Relaxed point defects in CsMnF3 (Pm-3m)

Each is one defect in a periodic cell, named by the atoms that it adds and removes. Nearby atoms may have rearranged, and its site needn't be the most stable one. Unless it was free, the lattice is the bulk crystal's, which may come from another functional.

One Mn vacancy (Cs12F36Mn11, net moment 3 μB), relaxed in r2SCAN+U:
59
Lattice="-4.3331 8.6663 -4.3331 8.6663 4.3331 -4.3331 -12.9994 -12.9994 0" pbc="T T T"
Cs -10.735 -2.048 -6.575
Cs -6.612 -2.008 -6.619
Cs -6.609 2.042 -6.618
F 0.116 8.697 -6.571
Cs -2.145 2.142 -6.546
F -4.372 4.241 -6.52
Cs 2.157 6.484 -6.463
F 4.401 8.575 -6.489
F -4.291 0.01 -6.438
F -0.045 4.358 -6.43
Cs -2.254 6.626 -6.433
F -8.668 0.01 -6.187
Mn -0.005 -0.03 -4.46
F -14.875 -4.323 -4.364
Mn -12.897 -4.306 -4.374
F -10.798 -4.313 -4.363
Mn -8.662 -4.335 -4.373
F -0.035 -2.236 -4.399
F -12.956 -2.11 -4.351
F -2.234 -0.012 -4.392
F 2.168 -0.029 -4.428
F -0.052 2.23 -4.383
F -8.686 -6.449 -4.327
F -4.348 -5.982 -4.326
F -6.259 -4.201 -4.33
Mn -4.351 -4.175 -4.325
F -2.459 -4.192 -4.328
F -4.354 -2.291 -4.331
F -8.615 -2.229 -4.284
Mn -12.94 -0.003 -4.321
F -6.431 0.014 -4.273
Mn -4.333 0.001 -4.333
Mn 4.272 0.004 -4.346
F 4.289 2.111 -4.315
F -8.631 2.238 -4.268
F -4.312 2.291 -4.334
F -6.206 4.192 -4.339
Mn -4.315 4.175 -4.341
F -2.409 4.201 -4.336
Mn -0.004 4.335 -4.293
F 2.133 4.313 -4.303
Mn 4.231 4.306 -4.293
F 6.208 4.321 -4.302
F -4.318 5.982 -4.338
F 0.018 6.448 -4.339
F -10.834 0.03 -4.238
Mn -8.662 0.031 -4.206
F 0.002 -0.01 -2.479
F -13.067 -8.576 -2.177
Cs -6.413 -6.626 -2.233
Cs -10.824 -6.484 -2.202
F -8.621 -4.358 -2.236
F -4.375 -0.009 -2.226
F -8.784 -8.697 -2.096
F -4.294 -4.24 -2.145
Cs -6.522 -2.141 -2.122
Cs 2.069 2.05 -2.09
Cs -2.058 -2.043 -2.049
Cs -2.054 2.008 -2.046
